Relaxed structures from a DFT study of an O vacancy in amorphous In-Ga-Zn oxide (In:Ga:Zn = 4:2:3)

They can include metastable forms and reference structures, such as a clean host or a free molecule. Learned potentials proposed many of the starting structures, and made any amorphous part.

A periodic cell (Ga16In32O95Zn24, charge +2), relaxed in HSE06:
167
Lattice="13.0345 0 0 0 13.0345 0 0 0 13.0345" pbc="T T T"
Zn 8.834 0.084 0.015
In 12.576 6.385 0.221
O 10.807 7.67 0.413
In 8.306 4.089 0.48
O 12.934 4.366 0.545
O 0.165 1.227 0.608
O 5.829 0.309 0.786
O 7.72 8.499 0.821
O 8.131 11.536 0.91
O 6.304 3.406 1.011
In 3.275 5.553 0.955
Zn 9.108 7.029 1.052
O 8.436 1.613 1.37
Zn 1.762 8.527 1.357
In 12.009 12.587 1.388
O 4.856 9.954 1.456
O 3.124 0.893 1.614
Ga 6.635 1.683 1.64
Zn 11.452 9.058 1.642
In 6.163 11.503 1.733
O 12.437 10.642 1.766
O -0.001 7.647 1.871
Ga 1.39 1.168 1.976
O 11.167 2.913 1.991
O 8.724 5.374 2.126
O 2.988 7.22 2.207
O 2.075 10.138 2.272
O 3.493 4.241 2.514
Zn 12.728 3.699 2.721
Zn 5.31 3.881 2.654
Zn 7.811 8.986 2.728
Zn 9.202 11.351 2.654
O 9.851 9.428 2.773
O 0.53 12.824 2.943
In 9.798 1.762 2.958
O 10.461 12.783 3.003
O 1.161 2.491 3.215
Zn 3.716 10.347 3.213
Ga 0.739 10.942 3.208
Zn 4.159 0.725 3.312
O 5.774 1.905 3.269
O 7.413 10.804 3.343
O 4.898 11.955 3.437
Ga 7.808 5.616 3.679
O 7.358 7.444 3.741
In 0.118 6.95 3.798
Ga 3.33 7.533 3.96
O 6.276 4.686 4.144
O 0.492 4.954 4.051
O 8.512 2.878 4.305
In 2.514 3.978 4.272
O 4.39 8.912 4.494
O 12.712 10.009 4.502
Zn 1.025 1.161 4.725
In 10.744 9.364 4.659
O 2.161 11.041 4.721
Zn 6.13 11.139 4.748
O 10.99 1.872 4.764
O 11.419 7.365 4.77
O 1.623 7.84 4.847
O 3.027 0.959 4.871
O 3.414 5.954 4.958
In 6.49 2.66 5.131
In 11.129 12.89 5.323
Ga 9.967 3.258 5.392
O 8.553 5.715 5.363
O 9.961 11.168 5.398
Ga 7.531 7.835 5.541
O 4.359 3.338 5.553
O 11.066 4.722 5.582
Zn 3.297 12.212 5.665
Ga 10.206 6.463 5.817
O 0.03 0.072 5.918
O 1.472 3.074 5.906
O 9.3 8.35 5.945
In 1.253 9.646 5.897
O 6.963 9.649 5.925
In 5.146 5.323 5.984
O 6.83 0.968 6.303
In 12.971 4.392 6.289
O 4.975 11.393 6.347
O 6.093 7.155 6.512
Zn 2.434 6.81 6.568
In 4.983 9.117 6.579
In 3.142 2.047 6.8
In 8.614 10.549 6.817
O 9.326 3.078 7.11
O 6.578 4.095 7.129
O 2.912 8.707 7.055
O 10.333 0.259 7.289
Zn 8.303 4.937 7.328
O 0.968 5.833 7.385
O 2.845 0.005 7.463
In 8.467 1.082 7.585
O 9.7 6.285 7.616
O 0.446 10.499 7.606
O 3.85 5.708 7.696
In 0.908 12.488 7.699
In 5.622 12.807 7.718
O 7.781 12.072 8.128
O 4.778 1.784 8.183
O 12.192 3.849 8.252
Zn 2.383 4.717 8.526
Ga 9.931 7.898 8.501
O 11.765 7.926 8.457
O 9.291 9.64 8.502
Ga 6.016 3.099 8.599
Ga 10.445 3.551 8.566
O 2.284 2.781 8.707
O 5.138 9.239 8.743
Ga 11.175 0.442 8.924
O 12.976 0.683 9.044
In 3.017 8.98 9.119
Zn 12.826 9.465 9.069
O 7.306 1.897 9.17
Zn 0.383 2.661 9.294
In 4.997 6.22 9.337
In 13.013 6.464 9.299
O 9.019 4.341 9.419
O 10.323 1.961 9.52
O 1.189 8.156 9.73
O 5.138 12.433 9.694
O 5.203 4.219 9.833
Zn 3.604 1.905 9.875
O 2.356 10.774 9.946
In 8.798 11.19 9.918
O 10.675 12.065 9.938
O 1.303 5.064 10.079
O 9.469 7.475 10.246
O 6.624 7.102 10.305
O 3.658 7.356 10.265
Ga 6.115 9.012 10.268
Ga 3.53 12.026 10.467
Zn 6.365 0.539 10.689
In 8.339 5.805 10.657
In 8.696 2.419 10.781
O 12.333 9.843 10.925
O 7.337 10.194 10.905
O 2.646 0.588 11.037
O 8.165 0.375 11.252
O 0.126 2.569 11.286
O 12.149 6.663 11.255
O 5.01 1.81 11.393
Zn 2.122 7.439 11.376
In 10.909 8.369 11.412
Zn 0.735 0.707 11.608
O 7.369 3.865 11.564
Zn 1.125 10.398 11.572
Ga 11.4 11.505 11.579
O 9.939 10.253 11.807
In 1.363 4.191 11.927
O 5.247 8.881 11.92
In 5.298 3.85 12.022
O 0.128 11.997 12.034
O 4.007 11.637 12.228
O 9.867 3.245 12.357
O 3.24 3.791 12.619
O 2.324 9.155 12.554
O 8.127 6.116 12.663
Zn 8.22 10.034 12.702
In 3.982 0.65 12.834
O 1.666 6.25 12.8
In 6.336 7.335 12.777
O 10.75 12.894 12.819
Ga 4.026 9.907 12.88
In 11.73 2.687 13.001
O 5.1 5.775 13.022

A periodic cell (Ga16In32O95Zn24), relaxed in r2SCAN:
167
Lattice="13.0345 0 0 0 13.0345 0 0 0 13.0345" pbc="T T T"
O 5.119 5.761 0.01
In 12.583 6.435 0.144
O 10.791 7.67 0.274
In 8.196 4.196 0.376
O 12.878 4.387 0.498
O 0.185 1.255 0.551
O 5.812 0.291 0.735
O 7.688 8.484 0.811
In 3.26 5.6 0.939
Zn 9.096 7.036 0.932
O 8.198 11.475 0.905
O 6.318 3.356 0.994
In 11.99 12.603 1.256
Zn 1.753 8.582 1.376
O 4.809 10.019 1.444
O 8.38 1.277 1.539
O 12.412 10.581 1.524
O 3.109 0.84 1.631
Ga 6.616 1.639 1.649
Zn 11.38 8.996 1.571
In 6.221 11.509 1.695
O 13.005 7.683 1.857
Ga 1.37 1.141 1.96
O 11.215 2.843 2.042
O 8.666 5.448 2.053
O 2.954 7.261 2.221
O 3.474 4.233 2.446
Zn 5.301 3.902 2.592
Zn 7.857 8.97 2.706
O 2.042 10.027 2.677
Zn 9.233 11.34 2.688
Zn 12.709 3.709 2.767
O 9.89 9.398 2.789
O 0.498 12.743 2.839
In 9.786 1.715 2.984
Ga 0.485 10.872 3.002
O 10.557 12.729 2.973
O 5.689 1.903 3.244
O 1.145 2.444 3.216
Zn 3.856 10.345 3.162
O 7.428 10.786 3.339
Zn 4.111 0.692 3.356
O 4.945 11.964 3.42
Ga 7.822 5.648 3.664
In 0.184 6.986 3.809
O 7.527 7.501 3.864
O 6.232 4.786 4.035
O 0.549 4.969 3.974
Ga 3.297 7.604 3.984
O 8.452 2.883 4.223
In 2.513 3.998 4.229
O 4.442 8.946 4.481
O 12.686 10.183 4.506
O 11.424 7.329 4.736
In 10.765 9.308 4.719
Zn 1.013 1.218 4.781
O 10.85 1.836 4.846
Zn 6.199 11.234 4.768
O 2.977 0.743 4.916
O 3.365 5.999 4.934
O 1.627 7.984 4.856
In 6.469 2.594 5.086
In 11.156 12.819 5.242
O 8.702 5.477 5.276
O 9.89 11.122 5.251
O 4.227 3.312 5.395
Ga 9.854 3.341 5.364
O 11.167 4.644 5.468
Ga 7.583 7.987 5.639
Ga 10.287 6.331 5.823
In 1.52 9.944 5.767
Zn 3.142 12.01 5.763
O 0.035 0.066 5.91
O 1.44 2.989 5.863
In 5.123 5.317 5.881
O 7.067 9.766 6
O 9.39 8.195 6.149
O 6.921 0.867 6.229
In 13.019 4.361 6.306
O 4.987 11.436 6.315
O 6.149 7.186 6.524
Zn 2.439 6.816 6.643
In 5.027 9.196 6.597
In 3.153 2.044 6.785
O 6.487 3.89 6.771
In 8.67 10.892 6.89
O 9.275 3.226 7.135
O 3.013 8.669 7.059
Zn 8.114 5.043 7.198
O 0.816 5.989 7.232
O 10.216 13.031 7.197
O 0.365 10.473 7.531
O 2.899 0.019 7.554
In 8.491 1.205 7.639
O 3.907 5.705 7.632
O 9.814 6.09 7.634
In 0.952 12.421 7.702
In 5.593 12.908 7.69
O 4.844 1.909 8.118
O 12.244 3.888 8.277
Ga 9.856 7.94 8.281
O 7.715 12.223 8.252
O 11.69 7.962 8.486
O 9.243 9.747 8.471
Ga 6.07 3.371 8.592
Ga 10.461 3.646 8.561
O 2.274 2.778 8.697
Ga 11.156 0.346 8.78
O 7.042 5.156 8.842
O 5.152 9.378 8.763
Zn 2.865 4.636 8.895
O 12.945 0.67 8.969
Zn 12.86 9.434 9.002
In 12.962 6.381 9.14
In 3.044 8.965 9.127
O 10.169 1.835 9.219
O 7.278 2.062 9.187
Zn 0.4 2.607 9.22
In 5.274 6.306 9.165
O 1.203 8.084 9.633
O 5.097 12.519 9.678
Zn 3.695 1.936 9.819
O 4.752 4.172 9.8
O 2.321 10.785 9.911
O 10.704 12.028 9.887
O 9.66 4.281 10.031
O 9.375 7.528 10.047
In 8.759 11.276 9.979
O 1.464 5.19 10.108
O 3.748 7.261 10.138
Ga 6.08 9.17 10.319
In 8.299 5.796 10.433
Ga 3.476 12.082 10.412
O 6.619 7.348 10.459
Zn 6.381 0.603 10.638
In 8.753 2.44 10.767
O 12.362 9.813 10.877
O 2.607 0.657 10.984
O 7.268 10.352 11.012
O 12.167 6.605 11.144
Zn 2.11 7.037 11.071
O 8.182 0.342 11.193
O 0.044 2.575 11.218
In 10.892 8.308 11.191
O 5.015 1.808 11.392
Zn 0.709 0.72 11.546
O 7.284 3.855 11.486
Ga 11.416 11.449 11.513
Zn 1.114 10.368 11.559
O 9.944 10.206 11.742
In 5.222 3.871 11.949
In 1.315 4.147 11.913
O 5.137 8.954 11.924
O 0.124 12.006 12.006
O 3.932 11.693 12.188
O 8.159 6.141 12.51
O 9.695 2.937 12.6
O 3.191 3.765 12.636
In 6.319 7.351 12.634
O 2.256 9.263 12.666
Zn 8.267 9.987 12.698
O 10.718 12.875 12.714
In 3.95 0.689 12.815
O 1.667 6.271 12.763
Ga 3.957 9.978 12.867
Zn 8.807 0.072 13.024
In 11.685 2.694 13.011

A periodic cell (Ga16In32O95Zn24), relaxed in HSE06:
167
Lattice="13.0345 0 0 0 13.0345 0 0 0 13.0345" pbc="T T T"
In 11.693 2.766 0.012
O 5.125 5.761 0.006
In 12.618 6.46 0.134
O 10.81 7.657 0.278
In 8.19 4.188 0.368
O 12.881 4.429 0.392
O 0.108 1.266 0.582
O 5.785 0.302 0.787
O 7.699 8.463 0.783
In 3.273 5.601 0.945
Zn 9.104 7.014 0.903
O 8.161 11.465 0.896
O 6.322 3.362 1.013
In 11.971 12.581 1.258
Zn 1.777 8.568 1.382
O 4.82 10.024 1.437
O 8.373 1.283 1.547
O 12.402 10.574 1.529
O 3.065 0.866 1.612
Zn 11.385 8.98 1.586
Ga 6.614 1.652 1.669
In 6.207 11.516 1.704
O 13.018 7.667 1.866
Ga 1.328 1.149 1.964
O 8.649 5.435 2.033
O 11.175 2.944 2.066
O 2.989 7.258 2.23
O 3.463 4.25 2.465
Zn 5.288 3.896 2.613
Zn 7.857 8.972 2.677
O 2.04 10.022 2.675
Zn 9.216 11.352 2.672
O 9.886 9.417 2.782
O 0.486 12.726 2.812
In 9.779 1.744 2.972
Zn 12.626 3.655 2.986
Ga 0.484 10.861 2.996
O 10.531 12.758 2.973
Zn 3.855 10.324 3.15
O 1.121 2.437 3.238
Zn 4.096 0.691 3.333
O 5.685 1.907 3.262
O 7.417 10.785 3.331
O 4.925 11.96 3.417
Ga 7.816 5.644 3.645
In 0.187 6.991 3.818
O 7.518 7.49 3.828
O 6.237 4.782 4.044
O 0.553 4.98 4.028
Ga 3.303 7.598 3.995
In 2.512 4.009 4.246
O 8.448 2.838 4.251
O 4.442 8.944 4.489
O 12.698 10.134 4.484
O 11.425 7.338 4.709
In 10.764 9.322 4.699
Zn 1.036 1.215 4.803
O 10.876 1.891 4.81
Zn 6.171 11.226 4.758
O 2.987 0.756 4.915
O 3.378 5.999 4.948
O 1.633 7.969 4.861
In 6.469 2.595 5.097
O 8.738 5.426 5.23
In 11.119 12.876 5.238
O 9.918 11.139 5.277
O 4.22 3.323 5.407
Ga 9.847 3.374 5.366
O 11.186 4.658 5.499
Ga 7.571 8 5.592
Ga 10.275 6.355 5.786
In 1.522 9.941 5.754
Zn 3.148 12.02 5.769
O 0.006 0.055 5.875
O 1.442 3.003 5.876
In 5.13 5.318 5.885
O 9.376 8.217 6.048
O 7.048 9.768 5.981
O 6.917 0.882 6.251
O 4.991 11.444 6.334
In 13.024 4.363 6.355
O 6.159 7.186 6.482
In 5.027 9.19 6.598
Zn 2.453 6.807 6.651
In 3.156 2.05 6.787
O 6.488 3.894 6.771
In 8.654 10.853 6.856
O 9.286 3.222 7.14
O 3.028 8.659 7.063
O 10.217 0.06 7.186
Zn 8.117 5.043 7.194
O 0.846 5.964 7.284
O 2.852 0.043 7.539
O 0.397 10.474 7.534
In 8.483 1.205 7.644
O 3.934 5.698 7.644
O 9.762 6.155 7.586
In 0.921 12.43 7.656
In 5.611 12.909 7.688
O 4.842 1.905 8.111
O 7.745 12.192 8.227
O 12.239 3.823 8.273
Ga 9.879 7.924 8.301
O 9.243 9.708 8.424
O 11.711 7.954 8.471
Ga 6.069 3.365 8.588
Ga 10.467 3.588 8.575
O 2.281 2.776 8.706
Ga 11.137 0.338 8.785
O 7.042 5.155 8.846
O 5.162 9.387 8.754
O 12.922 0.647 8.942
Zn 2.864 4.629 8.891
Zn 12.862 9.442 9
In 3.059 8.975 9.113
O 10.152 1.815 9.249
O 7.279 2.062 9.178
Zn 0.407 2.57 9.229
In 5.273 6.275 9.193
In 13.012 6.433 9.169
O 1.228 8.115 9.652
O 5.088 12.552 9.663
Zn 3.692 1.906 9.817
O 4.765 4.168 9.807
O 2.362 10.765 9.941
In 8.773 11.202 9.932
O 10.68 12.011 9.878
O 9.645 4.273 10.009
O 1.489 5.22 10.121
O 3.775 7.288 10.127
O 9.405 7.509 10.059
Ga 6.071 9.15 10.312
In 8.308 5.793 10.42
Ga 3.493 12.077 10.427
O 6.624 7.337 10.455
Zn 6.372 0.625 10.642
In 8.746 2.443 10.782
O 12.353 9.813 10.876
O 2.61 0.633 11.008
O 7.27 10.341 10.97
O 12.196 6.641 11.144
Zn 2.156 7.061 11.088
O 8.16 0.396 11.222
O 0.08 2.568 11.227
In 10.9 8.303 11.21
O 4.993 1.809 11.417
O 7.273 3.832 11.5
Ga 11.4 11.434 11.508
Zn 0.704 0.718 11.571
Zn 1.113 10.371 11.555
O 9.927 10.174 11.706
In 1.328 4.162 11.896
O 5.163 8.946 11.933
In 5.217 3.866 11.956
O 0.107 12.005 11.999
O 3.984 11.692 12.189
O 8.16 6.119 12.487
O 9.713 2.957 12.601
O 3.192 3.803 12.633
In 6.33 7.334 12.624
O 2.27 9.284 12.678
Zn 8.249 9.992 12.676
O 10.687 12.78 12.737
In 3.95 0.672 12.828
O 1.699 6.308 12.78
Ga 3.975 9.975 12.86
Zn 8.789 0.065 13.026

A periodic cell (Ga16In32O95Zn24), relaxed in r2SCAN:
167
Lattice="13.0345 0 0 0 13.0345 0 0 0 13.0345" pbc="T T T"
O 5.107 5.756 0.009
In 12.571 6.431 0.185
O 10.776 7.67 0.303
In 8.194 4.179 0.399
O 12.895 4.393 0.543
O 0.173 1.255 0.569
O 5.795 0.289 0.728
O 7.678 8.491 0.793
In 3.255 5.575 0.944
Zn 9.078 7.034 0.946
O 8.179 11.475 0.895
O 6.305 3.347 1.004
In 11.986 12.622 1.272
Zn 1.743 8.579 1.398
O 4.812 10 1.435
O 12.405 10.595 1.526
O 3.106 0.856 1.642
O 8.373 1.276 1.557
Ga 6.605 1.628 1.65
Zn 11.362 9.019 1.568
In 6.206 11.515 1.694
O 13.002 7.697 1.867
Ga 1.364 1.148 1.97
O 11.201 2.86 2.036
O 8.678 5.433 2.074
O 2.953 7.252 2.208
O 3.458 4.223 2.46
Zn 5.278 3.867 2.611
O 2.039 10.068 2.609
Zn 12.715 3.721 2.735
Zn 7.833 9 2.693
Zn 9.219 11.367 2.673
O 9.869 9.424 2.779
O 0.495 12.755 2.86
In 9.794 1.728 2.991
Ga 0.482 10.887 3.006
O 10.55 12.737 2.98
O 1.134 2.454 3.225
Zn 3.844 10.333 3.156
O 5.705 1.883 3.261
O 7.424 10.817 3.335
Zn 4.106 0.689 3.37
O 4.925 11.953 3.416
Ga 7.778 5.665 3.644
In 0.155 6.991 3.822
O 7.402 7.513 3.77
O 6.231 4.746 4.04
O 0.511 4.972 3.998
Ga 3.278 7.586 3.978
In 2.493 3.994 4.244
O 8.507 2.929 4.273
O 4.409 8.938 4.464
O 12.676 10.213 4.513
O 11.4 7.353 4.732
In 10.746 9.341 4.706
Zn 0.998 1.242 4.802
O 10.926 1.818 4.829
O 1.61 8.003 4.826
Zn 6.187 11.213 4.765
O 2.968 0.745 4.926
O 3.339 5.989 4.941
In 6.499 2.594 5.097
O 8.53 5.771 5.345
O 9.881 11.145 5.3
In 11.181 12.8 5.283
Ga 9.93 3.25 5.425
O 4.224 3.305 5.393
O 11.078 4.689 5.464
Ga 7.589 7.854 5.585
Ga 10.245 6.391 5.83
In 1.513 9.952 5.778
Zn 3.147 12.006 5.769
O 0.066 0.059 5.94
O 1.426 3.02 5.876
In 5.105 5.295 5.889
O 7.029 9.675 5.938
O 9.373 8.285 6.109
O 6.94 0.863 6.233
In 12.978 4.4 6.284
O 4.995 11.411 6.318
O 6.105 7.154 6.5
Zn 2.413 6.785 6.644
In 5.025 9.14 6.565
In 3.159 2.038 6.783
O 6.49 3.885 6.778
In 8.608 10.729 6.867
O 2.996 8.643 7.043
O 10.298 0.091 7.22
O 9.263 3.221 7.157
Zn 8.113 5.044 7.214
O 0.741 6.05 7.226
O 3.885 5.691 7.642
O 9.793 6.155 7.64
O 0.391 10.489 7.567
O 2.928 13.031 7.559
In 8.506 1.154 7.656
In 0.969 12.447 7.745
In 5.603 12.892 7.683
O 4.867 1.886 8.113
O 12.207 3.753 8.165
O 7.743 12.167 8.214
Ga 9.857 7.925 8.368
O 9.215 9.702 8.512
Ga 6.081 3.351 8.593
Ga 10.461 3.59 8.589
O 11.686 7.99 8.626
O 2.316 2.739 8.675
O 5.161 9.288 8.745
Ga 11.206 0.368 8.823
Zn 2.869 4.623 8.921
O 7.035 5.146 8.855
Zn 12.859 9.485 9.047
O 12.996 0.684 9.062
In 3.054 8.928 9.099
O 7.289 2.039 9.194
Zn 0.446 2.724 9.245
In 5.254 6.293 9.179
In 0.008 6.445 9.217
O 10.166 1.814 9.28
O 1.211 8.144 9.739
O 5.123 12.485 9.681
Zn 3.711 1.92 9.811
O 4.754 4.154 9.803
O 2.358 10.757 9.919
O 10.729 12.012 9.883
O 9.662 4.276 10.035
O 1.298 4.951 9.979
In 8.771 11.276 9.974
O 3.66 7.176 10.131
O 9.359 7.505 10.122
Ga 6.096 9.152 10.307
Ga 3.493 12.075 10.408
In 8.283 5.769 10.46
O 6.603 7.324 10.472
Zn 6.382 0.593 10.647
In 8.748 2.428 10.787
O 12.371 9.82 10.935
O 2.616 0.643 10.972
O 7.26 10.349 10.999
O 8.182 0.321 11.197
O 0.03 2.59 11.245
O 12.181 6.604 11.196
In 10.904 8.302 11.213
Zn 2.202 7.442 11.346
O 5.014 1.796 11.397
Zn 0.685 0.729 11.456
O 7.281 3.842 11.499
Zn 1.132 10.412 11.547
Ga 11.418 11.451 11.53
O 9.938 10.205 11.735
In 1.309 4.196 11.903
O 5.1 8.924 11.887
In 5.215 3.863 11.952
O 0.137 12.026 12.001
O 3.89 11.681 12.205
O 8.139 6.12 12.539
O 9.694 2.929 12.614
O 3.179 3.762 12.631
In 6.311 7.345 12.644
O 2.268 9.178 12.615
Zn 8.264 9.988 12.685
O 10.715 12.861 12.723
In 3.923 0.693 12.816
O 1.666 6.264 12.751
Ga 3.972 9.969 12.859
Zn 8.807 0.071 13.031
In 11.696 2.699 13.01

A periodic cell (Ga16In32O95Zn24), relaxed in HSE06:
167
Lattice="13.0345 0 0 0 13.0345 0 0 0 13.0345" pbc="T T T"
O 5.112 5.758 0.001
In 12.603 6.435 0.197
O 10.798 7.645 0.32
In 8.187 4.167 0.392
O 12.905 4.406 0.513
O 0.124 1.253 0.585
O 5.781 0.299 0.776
O 7.693 8.473 0.765
Zn 9.083 7.007 0.923
O 8.148 11.47 0.884
O 6.308 3.35 1.02
In 3.275 5.581 0.953
In 11.961 12.612 1.288
Zn 1.769 8.566 1.404
O 4.819 10.013 1.428
O 12.396 10.597 1.527
O 3.079 0.863 1.622
O 8.374 1.289 1.566
Zn 11.373 9.009 1.575
Ga 6.609 1.639 1.671
In 6.196 11.519 1.703
O 13.021 7.684 1.879
Ga 1.34 1.145 1.967
O 11.187 2.903 2.041
O 8.661 5.414 2.059
O 2.994 7.256 2.217
O 3.451 4.245 2.48
Zn 5.267 3.859 2.628
O 2.038 10.069 2.602
Zn 7.838 8.998 2.663
Zn 9.204 11.379 2.654
Zn 12.702 3.714 2.788
O 9.868 9.443 2.762
O 0.485 12.743 2.838
In 9.792 1.758 2.986
Ga 0.482 10.879 2.996
O 10.524 12.762 2.984
Zn 3.842 10.322 3.146
O 1.129 2.452 3.222
O 5.706 1.887 3.282
O 7.415 10.812 3.326
Zn 4.096 0.689 3.354
O 4.913 11.952 3.414
Ga 7.769 5.655 3.63
O 7.387 7.499 3.729
In 0.158 7 3.837
O 0.516 4.988 4.008
Ga 3.285 7.585 3.991
O 6.227 4.741 4.051
O 8.502 2.919 4.283
In 2.485 4.006 4.256
O 4.405 8.945 4.475
O 12.69 10.159 4.483
O 11.408 7.367 4.724
In 10.746 9.354 4.674
Zn 1.007 1.246 4.804
O 10.913 1.853 4.819
O 1.618 7.994 4.834
Zn 6.159 11.202 4.756
O 2.969 0.759 4.922
O 3.345 5.994 4.956
In 6.506 2.604 5.105
O 8.553 5.721 5.306
O 9.912 11.152 5.326
In 11.137 12.849 5.284
O 4.202 3.321 5.409
Ga 9.92 3.287 5.427
O 11.088 4.709 5.507
Ga 7.554 7.885 5.527
Ga 10.22 6.425 5.798
In 1.512 9.951 5.768
Zn 3.146 12.02 5.778
O 0.032 0.051 5.894
O 1.413 3.031 5.877
In 5.102 5.297 5.895
O 7.001 9.69 5.928
O 9.334 8.306 5.975
O 6.941 0.887 6.252
In 12.975 4.403 6.322
O 4.993 11.43 6.335
O 6.104 7.161 6.452
In 5.016 9.143 6.573
Zn 2.423 6.786 6.655
In 3.149 2.043 6.783
O 6.478 3.891 6.779
In 8.608 10.684 6.836
O 3.005 8.642 7.055
O 10.291 0.138 7.218
O 9.266 3.226 7.162
Zn 8.1 5.062 7.203
O 0.771 6.022 7.266
O 2.866 0.023 7.545
O 9.741 6.224 7.603
O 0.402 10.489 7.565
In 8.501 1.157 7.659
O 3.906 5.692 7.661
In 0.924 12.455 7.691
In 5.627 12.897 7.678
O 4.857 1.881 8.103
O 12.205 3.738 8.188
O 7.775 12.135 8.187
Ga 9.885 7.898 8.428
O 9.226 9.653 8.468
Ga 6.075 3.344 8.587
Ga 10.46 3.56 8.595
O 11.711 7.961 8.631
O 2.309 2.74 8.68
O 5.168 9.304 8.741
Ga 11.178 0.362 8.831
Zn 2.864 4.61 8.914
O 7.029 5.146 8.858
O 12.965 0.669 9.02
Zn 12.867 9.474 9.041
In 3.07 8.933 9.098
O 7.286 2.038 9.182
Zn 0.436 2.67 9.249
In 5.246 6.258 9.219
In 0.047 6.459 9.246
O 10.154 1.808 9.299
O 1.236 8.154 9.743
O 5.114 12.517 9.662
Zn 3.704 1.894 9.805
O 4.762 4.143 9.812
O 2.397 10.736 9.946
In 8.789 11.207 9.926
O 10.706 12 9.882
O 9.644 4.273 10.016
O 1.343 5 10.019
O 3.698 7.217 10.148
O 9.393 7.481 10.166
Ga 6.093 9.134 10.3
Ga 3.507 12.071 10.415
In 8.282 5.76 10.456
O 6.609 7.314 10.469
Zn 6.377 0.612 10.646
In 8.74 2.434 10.794
O 12.368 9.813 10.93
O 2.621 0.624 10.993
O 7.275 10.336 10.955
O 8.165 0.376 11.224
O 12.221 6.626 11.218
O 0.06 2.59 11.261
In 10.928 8.291 11.251
O 4.996 1.794 11.417
Zn 2.222 7.433 11.35
Zn 0.697 0.728 11.514
O 7.269 3.822 11.51
Zn 1.133 10.404 11.539
Ga 11.409 11.436 11.529
O 9.937 10.175 11.715
In 1.326 4.204 11.909
O 5.143 8.928 11.904
In 5.21 3.853 11.962
O 0.128 12.018 11.984
O 3.939 11.679 12.2
O 8.134 6.096 12.525
O 9.711 2.956 12.605
O 3.186 3.789 12.641
In 6.324 7.33 12.635
O 2.288 9.184 12.62
Zn 8.255 9.994 12.665
O 10.697 12.792 12.744
In 3.936 0.671 12.825
O 1.691 6.276 12.776
Ga 3.989 9.965 12.851
Zn 8.796 0.069 13.032
In 11.701 2.741 13.024
